Relaxed structures from a DFT study of the Sc vacancy at the antiphase boundary on (111) in Al3Sc (Pm-3m); with a shift of 1/2[1-10]

They can include metastable forms, forms that only their symmetry keeps from distorting, and reference structures, such as a clean host or a free molecule. Many lattices were held, and may come from another functional. Learned potentials proposed many of the starting structures, and made any amorphous part.

A periodic cell with the fault and a point defect at one site (90 Al and 29 Sc atoms), relaxed in r2SCAN:
119
Lattice="8.668 -5.0045 0 0 10.0089 0 -1.3233 -0.764 23.8089" pbc="T T T"
Sc 5.714 -3.372 1.206
Al 1.38 -0.872 1.21
Al 4.27 -0.871 1.208
Al 7.158 -0.871 1.207
Al -0.065 1.631 1.21
Sc 2.824 1.63 1.204
Al 5.714 1.633 1.214
Al 1.381 4.133 1.208
Al 4.271 4.132 1.214
Al 7.157 4.132 1.215
Sc -0.063 6.634 1.206
Al 2.825 6.635 1.207
Al 7.152 -4.208 3.585
Sc 2.821 -1.707 3.566
Al 5.71 -1.709 3.581
Al 1.379 0.796 3.578
Al 4.262 0.799 3.582
Al 7.161 0.799 3.584
Sc -0.068 3.296 3.566
Al 2.823 3.292 3.582
Sc 5.714 3.299 3.591
Al 1.375 5.8 3.581
Al 4.272 5.802 3.584
Al -0.068 8.298 3.585
Al 4.265 -2.541 5.942
Al 2.82 -0.041 5.941
Al 1.375 2.463 5.941
Al -0.068 4.964 5.942
Al 7.163 -2.536 5.952
Sc -0.076 -0.044 5.965
Sc 5.711 -0.034 5.954
Al 4.276 2.469 5.972
Al 7.152 2.463 5.973
Sc 2.826 4.963 5.954
Al 5.709 4.962 5.973
Al 1.385 7.471 5.952
Sc 5.709 -3.35 8.323
Al 1.355 -0.883 8.325
Al 4.287 -0.847 8.316
Al 7.142 -0.849 8.319
Al -0.087 1.616 8.325
Sc 2.795 1.613 8.307
Al 1.41 4.136 8.316
Sc -0.047 6.62 8.323
Al 2.836 6.61 8.319
Al 5.705 1.672 8.394
Al 4.301 4.105 8.394
Al 7.12 4.111 8.461
Sc 2.863 -1.71 10.579
Sc -0.05 3.334 10.579
Al 1.396 0.806 10.728
Al 4.3 0.85 10.735
Al 7.122 0.92 10.74
Al 2.886 3.299 10.735
Al 4.358 5.708 10.74
Al 7.172 -4.221 10.765
Al 5.743 -1.689 10.77
Al 1.408 5.818 10.77
Al -0.069 8.322 10.765
Al 4.375 -2.46 13.062
Al 0.04 0.023 13.085
Al 2.95 0.04 13.05
Al 5.848 0.036 13.089
Al 1.51 2.534 13.05
Al 7.292 2.527 13.096
Al 0.057 5.019 13.062
Al 2.955 5.046 13.089
Al 5.834 5.052 13.096
Sc 4.433 2.559 13.186
Sc 7.275 -2.482 13.258
Sc 1.488 7.541 13.258
Al 5.824 -3.307 15.528
Al 1.513 -0.786 15.529
Sc 4.399 -0.792 15.525
Al 7.292 -0.787 15.528
Al 0.076 1.703 15.529
Al 2.949 1.703 15.502
Al 5.841 1.704 15.526
Sc 1.514 4.205 15.525
Al 4.397 4.207 15.526
Sc 7.284 4.205 15.522
Al 0.048 6.697 15.528
Al 2.965 6.709 15.528
Al 7.286 -4.132 17.908
Al 2.945 -1.635 17.903
Al 5.843 -1.632 17.91
Sc 1.51 0.872 17.889
Al 4.398 0.877 17.903
Sc 7.286 0.87 17.894
Al 0.057 3.367 17.903
Al 2.959 3.37 17.903
Al 5.832 3.367 17.903
Al 1.508 5.876 17.91
Sc 4.396 5.875 17.894
Al 0.064 8.376 17.908
Al 4.396 -2.462 20.271
Sc 7.285 -2.466 20.289
Al 0.057 0.033 20.272
Al 2.953 0.034 20.27
Al 5.838 0.035 20.273
Al 1.506 2.54 20.27
Sc 4.395 2.537 20.29
Al 7.285 2.541 20.271
Al 0.066 5.038 20.271
Al 2.949 5.038 20.273
Al 5.843 5.038 20.271
Sc 1.507 7.542 20.289
Al 5.837 -3.302 22.647
Al 1.503 -0.801 22.646
Sc 4.392 -0.798 22.647
Al 7.282 -0.801 22.647
Al 0.058 1.702 22.646
Al 2.948 1.702 22.648
Al 5.837 1.702 22.648
Sc 1.505 4.203 22.647
Al 4.393 4.204 22.648
Sc 7.281 4.203 22.649
Al 0.059 6.706 22.647
Al 2.948 6.707 22.647

A periodic cell with the fault and a point defect at one site (90 Al and 29 Sc atoms), relaxed in r2SCAN:
119
Lattice="8.668 -5.0045 0 0 10.0089 0 -1.3233 -0.764 23.8089" pbc="T T T"
Sc 5.718 -3.372 1.208
Al 1.384 -0.869 1.21
Al 4.275 -0.868 1.211
Al 7.164 -0.87 1.208
Al -0.06 1.633 1.21
Sc 2.828 1.633 1.224
Al 5.718 1.634 1.21
Al 1.386 4.136 1.211
Al 4.274 4.135 1.21
Al 7.163 4.135 1.209
Sc -0.061 6.638 1.208
Al 2.829 6.64 1.208
Al 7.158 -4.203 3.582
Sc 2.829 -1.705 3.56
Al 5.716 -1.709 3.581
Al 1.384 0.799 3.594
Al 4.271 0.798 3.594
Al 7.166 0.802 3.581
Sc -0.062 3.302 3.56
Al 2.827 3.299 3.594
Sc 5.716 3.3 3.565
Al 1.378 5.804 3.581
Al 4.277 5.805 3.581
Al -0.061 8.3 3.582
Al 4.275 -2.523 5.943
Al 7.181 -2.537 5.948
Sc -0.075 -0.043 5.947
Sc 5.735 -0.044 5.945
Al 7.153 2.462 5.946
Al -0.048 4.964 5.943
Sc 2.83 4.989 5.945
Al 5.709 4.964 5.946
Al 1.393 7.487 5.948
Al 2.831 0.007 5.987
Al 1.421 2.448 5.987
Al 4.24 2.448 6.008
Sc 5.72 -3.368 8.311
Al 7.144 -0.859 8.309
Al 1.422 -0.815 8.296
Al 4.244 -0.79 8.303
Al 0.005 1.639 8.296
Al 5.647 1.635 8.305
Al 1.438 4.071 8.303
Al 4.24 4.073 8.305
Al 7.192 4.152 8.3
Sc -0.057 6.638 8.311
Al 2.828 6.617 8.309
Sc 2.85 -1.716 10.576
Al 1.45 0.837 10.628
Sc -0.062 3.326 10.576
Sc 5.771 3.332 10.574
Al 4.282 0.824 10.715
Al 7.174 0.817 10.715
Al 2.855 3.297 10.715
Al 4.294 5.804 10.715
Al 7.19 -4.179 10.765
Al 5.737 -1.698 10.764
Al 1.398 5.817 10.764
Al -0.024 8.316 10.765
Al 4.366 -2.483 13.075
Al 0.055 0.032 13.085
Al 2.922 0.019 13.06
Al 5.811 0.024 13.095
Al 1.477 2.521 13.06
Al 7.256 2.518 13.072
Al 0.033 5.023 13.075
Al 2.926 5.02 13.095
Al 5.809 5.025 13.072
Sc 7.261 -2.483 13.276
Sc 4.362 2.519 13.252
Sc 1.48 7.53 13.276
Al 5.822 -3.311 15.55
Al 1.51 -0.79 15.544
Sc 4.393 -0.802 15.54
Al 7.283 -0.791 15.544
Al 0.071 1.703 15.544
Al 2.937 1.696 15.55
Al 5.844 1.7 15.535
Sc 1.501 4.205 15.54
Al 4.394 4.211 15.535
Sc 7.286 4.207 15.525
Al 0.043 6.698 15.55
Al 2.957 6.702 15.544
Al 7.282 -4.136 17.918
Al 2.939 -1.64 17.914
Al 5.838 -1.634 17.921
Sc 1.505 0.869 17.912
Al 4.393 0.871 17.918
Sc 7.282 0.869 17.907
Al 0.049 3.366 17.914
Al 2.951 3.368 17.918
Al 5.827 3.364 17.909
Al 1.504 5.873 17.921
Sc 4.394 5.872 17.907
Al 0.06 8.374 17.918
Al 4.396 -2.463 20.28
Sc 7.286 -2.467 20.295
Al 0.058 0.033 20.284
Al 2.956 0.033 20.28
Al 5.838 0.034 20.283
Al 1.507 2.543 20.28
Sc 4.395 2.537 20.296
Al 7.285 2.542 20.279
Al 0.065 5.039 20.28
Al 2.949 5.039 20.283
Al 5.844 5.038 20.279
Sc 1.506 7.544 20.295
Al 5.839 -3.301 22.65
Al 0.061 6.708 22.65
Al 1.505 -0.801 22.655
Sc 4.397 -0.799 22.652
Al 7.284 -0.8 22.65
Al 0.059 1.704 22.655
Al 2.951 1.704 22.655
Al 5.839 1.704 22.651
Sc 1.506 4.207 22.652
Al 4.395 4.205 22.651
Sc 7.283 4.205 22.653
Al 2.949 6.709 22.65

A periodic cell with the fault and a point defect at one site (90 Al and 29 Sc atoms), relaxed in r2SCAN:
119
Lattice="8.668 -5.0045 0 0 10.0089 0 -1.3233 -0.764 23.8089" pbc="T T T"
Sc 5.718 -3.371 1.204
Al 1.389 -0.871 1.224
Al 4.276 -0.867 1.211
Al 7.162 -0.869 1.21
Al -0.06 1.638 1.224
Sc 2.829 1.633 1.206
Al 5.719 1.633 1.21
Al 1.387 4.136 1.211
Al 4.274 4.137 1.21
Al 7.161 4.134 1.227
Sc -0.06 6.637 1.204
Al 2.828 6.637 1.21
Al 7.197 -4.224 3.632
Sc 2.848 -1.713 3.556
Al 5.732 -1.714 3.58
Al 1.349 0.779 3.634
Al 4.259 0.793 3.582
Al 7.165 0.815 3.579
Sc -0.06 3.323 3.556
Al 2.816 3.292 3.582
Sc 5.702 3.292 3.556
Al 1.382 5.821 3.58
Al 4.288 5.797 3.579
Al -0.06 8.345 3.632
Al 7.211 -2.598 5.932
Al 4.277 -2.537 5.928
Al 2.76 -0.033 5.928
Sc 5.721 -0.034 5.938
Al 1.352 2.406 5.928
Al 4.284 2.473 5.934
Al 7.203 2.53 5.927
Al -0.059 4.973 5.928
Sc 2.831 4.971 5.938
Al 5.792 4.973 5.927
Al 1.356 7.544 5.932
Al 1.337 -0.839 8.229
Al -0.058 1.578 8.229
Al 7.218 4.167 8.217
Sc 5.707 -3.36 8.307
Al 4.283 -0.85 8.285
Al 7.154 -0.875 8.29
Sc 2.85 1.645 8.31
Al 5.732 1.631 8.287
Al 1.405 4.135 8.285
Al 4.278 4.148 8.287
Sc -0.056 6.622 8.307
Al 2.82 6.633 8.29
Sc 2.843 -1.687 10.564
Sc -0.04 3.306 10.564
Sc 5.744 3.317 10.561
Al 1.385 0.8 10.702
Al 7.174 0.806 10.713
Al 4.285 5.81 10.713
Al 7.187 -4.191 10.767
Al 5.743 -1.689 10.769
Al 4.298 0.814 10.769
Al 2.854 3.316 10.769
Al 1.409 5.818 10.769
Al -0.036 8.32 10.767
Al 4.368 -2.479 13.072
Al 0.048 0.028 13.135
Al 2.924 0.019 13.071
Al 5.827 0.027 13.125
Al 1.479 2.523 13.071
Al 7.26 2.526 13.073
Al 0.037 5.023 13.072
Al 2.936 5.033 13.125
Al 5.818 5.024 13.073
Sc 7.262 -2.479 13.276
Sc 4.373 2.525 13.273
Sc 1.484 7.528 13.276
Al 1.503 -0.792 15.549
Sc 4.39 -0.801 15.545
Al 7.282 -0.795 15.549
Al 0.066 1.698 15.549
Al 5.843 1.698 15.549
Sc 1.502 4.202 15.545
Al 4.392 4.211 15.549
Al 2.953 6.703 15.549
Al 5.819 -3.311 15.552
Al 2.93 1.692 15.551
Sc 7.277 4.202 15.552
Al 0.042 6.695 15.552
Al 7.282 -4.134 17.926
Al 2.94 -1.64 17.92
Al 5.839 -1.635 17.925
Sc 1.503 0.868 17.912
Al 4.393 0.869 17.926
Sc 7.283 0.869 17.91
Al 0.05 3.366 17.92
Al 2.949 3.37 17.926
Al 5.826 3.363 17.922
Al 1.504 5.874 17.925
Sc 4.394 5.873 17.91
Al 0.061 8.374 17.926
Al 4.396 -2.463 20.281
Sc 7.285 -2.466 20.299
Al 0.058 0.033 20.29
Al 2.954 0.034 20.282
Al 5.837 0.034 20.284
Al 1.507 2.542 20.282
Sc 4.395 2.537 20.3
Al 7.285 2.541 20.286
Al 0.064 5.038 20.281
Al 2.947 5.038 20.284
Al 5.843 5.038 20.286
Sc 1.507 7.542 20.299
Al 5.841 -3.3 22.653
Al 1.505 -0.801 22.654
Sc 4.394 -0.799 22.653
Al 7.284 -0.799 22.651
Al 0.059 1.704 22.654
Al 2.949 1.703 22.651
Al 5.837 1.703 22.653
Sc 1.505 4.205 22.653
Al 4.394 4.204 22.653
Sc 7.283 4.205 22.672
Al 0.062 6.708 22.653
Al 2.95 6.707 22.651

A periodic cell with the fault and a point defect at one site (90 Al and 29 Sc atoms), relaxed in r2SCAN:
119
Lattice="8.668 -5.0045 0 0 10.0089 0 -1.3233 -0.764 23.8089" pbc="T T T"
Sc 5.718 -3.351 1.205
Al 8.596 -3.374 1.213
Al 4.27 -0.858 1.213
Al 7.166 -0.858 1.212
Sc 2.811 1.623 1.207
Al 1.392 4.127 1.213
Sc -0.043 6.627 1.205
Al 2.84 6.635 1.212
Al 1.376 9.131 1.213
Al 5.718 1.676 1.273
Al 4.31 4.114 1.273
Al 7.125 4.113 1.275
Al 7.122 -4.265 3.573
Sc 2.827 -1.705 3.556
Al 5.717 -1.709 3.573
Al 1.387 0.801 3.571
Al 4.305 0.859 3.572
Al 7.128 0.865 3.571
Sc -0.063 3.301 3.556
Al 2.897 3.299 3.572
Al 4.313 5.741 3.571
Al 1.378 5.806 3.573
Al -0.133 8.301 3.573
Al 4.27 -2.548 5.921
Al 7.175 -2.543 5.925
Sc 5.719 -0.055 5.939
Sc -0.041 -0.024 5.938
Al 2.842 -0.033 5.919
Al 1.392 2.478 5.919
Al 4.314 2.491 5.872
Al 7.135 2.486 5.865
Al 5.721 4.936 5.865
Al -0.072 4.972 5.921
Sc 2.812 4.98 5.939
Al 1.385 7.485 5.925
Sc 5.72 -3.369 8.305
Al 1.379 -0.869 8.292
Al 4.289 -0.86 8.289
Al 7.159 -0.866 8.292
Al -0.063 1.629 8.292
Sc 2.829 1.634 8.303
Al 5.716 1.622 8.278
Al 1.4 4.145 8.289
Al 4.263 4.14 8.278
Al 7.184 4.148 8.272
Sc -0.058 6.639 8.305
Al 2.83 6.633 8.292
Sc 5.739 3.313 10.543
Sc 2.851 -1.692 10.567
Sc -0.04 3.315 10.567
Al 1.398 0.807 10.718
Al 7.172 0.806 10.716
Al 4.284 5.808 10.716
Al 7.187 -4.192 10.769
Al 5.743 -1.693 10.771
Al 4.298 0.816 10.768
Al 2.856 3.314 10.768
Al 1.406 5.82 10.771
Al -0.037 8.32 10.769
Al 4.37 -2.481 13.074
Al 0.049 0.028 13.122
Al 2.929 0.021 13.073
Al 5.827 0.026 13.123
Al 1.482 2.526 13.073
Al 7.259 2.528 13.069
Al 0.036 5.026 13.074
Al 2.936 5.033 13.123
Al 5.819 5.023 13.069
Sc 7.264 -2.481 13.275
Sc 4.377 2.527 13.276
Sc 1.484 7.531 13.275
Sc 4.392 -0.8 15.543
Sc 1.503 4.203 15.543
Sc 7.28 4.203 15.543
Al 5.823 -3.311 15.554
Al 1.505 -0.793 15.551
Al 7.284 -0.794 15.55
Al 0.066 1.7 15.551
Al 2.934 1.694 15.554
Al 5.844 1.7 15.552
Al 4.394 4.211 15.552
Al 0.044 6.698 15.554
Al 2.955 6.705 15.55
Al 7.283 -4.135 17.925
Al 2.939 -1.638 17.919
Al 5.839 -1.635 17.924
Sc 1.504 0.869 17.912
Al 4.394 0.87 17.93
Sc 7.284 0.868 17.911
Al 0.051 3.365 17.919
Al 2.951 3.37 17.93
Al 5.829 3.366 17.926
Al 1.504 5.874 17.924
Sc 4.394 5.874 17.911
Al 0.061 8.375 17.925
Al 4.396 -2.461 20.283
Sc 7.285 -2.466 20.299
Al 0.057 0.033 20.287
Al 2.952 0.035 20.287
Al 5.838 0.034 20.289
Al 1.506 2.539 20.287
Sc 4.395 2.537 20.323
Al 7.285 2.54 20.287
Al 0.066 5.038 20.283
Al 2.949 5.039 20.289
Al 5.842 5.039 20.287
Sc 1.507 7.543 20.299
Al 5.842 -3.3 22.656
Al 1.506 -0.801 22.656
Sc 4.394 -0.799 22.656
Al 7.283 -0.802 22.656
Al 0.059 1.705 22.656
Al 2.946 1.701 22.674
Al 5.842 1.701 22.674
Sc 1.505 4.205 22.656
Al 4.394 4.209 22.674
Sc 7.284 4.205 22.657
Al 0.063 6.709 22.656
Al 2.947 6.708 22.656

A periodic cell with the fault and a point defect at one site (90 Al and 29 Sc atoms), relaxed in r2SCAN:
119
Lattice="8.668 -5.0045 0 0 10.0089 0 -1.3233 -0.764 23.8089" pbc="T T T"
Sc 5.718 -3.372 1.201
Al 7.164 -0.87 1.203
Al 1.421 -0.809 1.203
Al 4.236 -0.807 1.203
Al 0.01 1.635 1.203
Al 5.648 1.633 1.204
Al 1.42 4.072 1.203
Al 4.239 4.075 1.204
Al 7.163 4.135 1.204
Sc -0.061 6.638 1.201
Al 2.829 6.639 1.203
Al 1.422 0.821 3.502
Al 4.234 0.821 3.505
Al 2.828 3.256 3.505
Al 7.166 -4.196 3.563
Sc 2.827 -1.724 3.553
Al 5.705 -1.705 3.563
Al 7.157 0.809 3.56
Sc -0.079 3.31 3.553
Sc 5.734 3.311 3.553
Al 1.376 5.793 3.563
Al 4.279 5.794 3.56
Al -0.05 8.304 3.563
Al 4.275 -2.535 5.921
Al 7.172 -2.533 5.927
Sc -0.061 -0.035 5.936
Al 2.83 -0.041 5.904
Sc 5.719 -0.035 5.937
Al 1.38 2.471 5.904
Al 4.288 2.476 5.908
Al 7.163 2.467 5.922
Al -0.058 4.97 5.921
Sc 2.829 4.97 5.937
Al 5.718 4.97 5.922
Al 1.393 7.478 5.927
Sc 5.721 -3.37 8.305
Al 1.381 -0.866 8.294
Al 4.289 -0.86 8.291
Al 7.157 -0.865 8.299
Al -0.059 1.629 8.294
Sc 2.834 1.636 8.276
Al 5.719 1.629 8.294
Al 1.4 4.144 8.291
Al 4.27 4.138 8.294
Al 7.181 4.146 8.295
Sc -0.058 6.639 8.305
Al 2.829 6.631 8.299
Sc 2.85 -1.693 10.573
Sc -0.041 3.315 10.573
Sc 5.74 3.314 10.571
Al 1.397 0.807 10.71
Al 7.173 0.806 10.722
Al 4.285 5.809 10.722
Al 7.187 -4.191 10.774
Al 5.743 -1.693 10.774
Al 4.295 0.816 10.766
Al 2.854 3.312 10.766
Al 1.405 5.82 10.774
Al -0.036 8.32 10.774
Al 4.37 -2.48 13.078
Al 0.048 0.028 13.128
Al 2.926 0.019 13.074
Al 5.828 0.028 13.13
Al 1.48 2.525 13.074
Al 7.259 2.526 13.078
Al 0.037 5.025 13.078
Al 2.938 5.033 13.13
Al 5.817 5.024 13.078
Sc 7.264 -2.48 13.28
Sc 4.373 2.525 13.277
Sc 1.484 7.531 13.28
Sc 4.392 -0.802 15.546
Sc 1.502 4.205 15.546
Sc 7.281 4.203 15.547
Al 5.824 -3.311 15.557
Al 1.505 -0.793 15.558
Al 7.283 -0.792 15.554
Al 0.066 1.7 15.558
Al 2.934 1.694 15.562
Al 5.844 1.7 15.553
Al 4.394 4.211 15.553
Al 0.044 6.699 15.557
Al 2.955 6.703 15.554
Al 7.283 -4.137 17.931
Al 2.94 -1.639 17.924
Al 5.84 -1.635 17.927
Sc 1.504 0.868 17.933
Al 4.394 0.868 17.93
Sc 7.284 0.868 17.914
Al 0.05 3.366 17.924
Al 2.949 3.371 17.93
Al 5.828 3.365 17.923
Al 1.504 5.876 17.927
Sc 4.394 5.874 17.914
Al 0.059 8.375 17.931
Al 4.395 -2.464 20.289
Sc 7.285 -2.466 20.302
Al 0.055 0.032 20.305
Al 2.957 0.032 20.302
Al 5.838 0.035 20.291
Al 1.507 2.545 20.302
Sc 4.396 2.538 20.302
Al 7.286 2.54 20.287
Al 0.063 5.038 20.289
Al 2.95 5.039 20.291
Al 5.843 5.04 20.287
Sc 1.507 7.542 20.302
Al 5.848 -3.309 22.657
Al 1.505 -0.758 22.715
Sc 4.41 -0.808 22.654
Al 7.295 -0.804 22.658
Al 0.096 1.682 22.715
Al 2.912 1.681 22.714
Al 5.83 1.696 22.657
Sc 1.505 4.223 22.654
Al 4.383 4.201 22.657
Sc 7.267 4.196 22.653
Al 0.058 6.719 22.657
Al 2.951 6.72 22.658
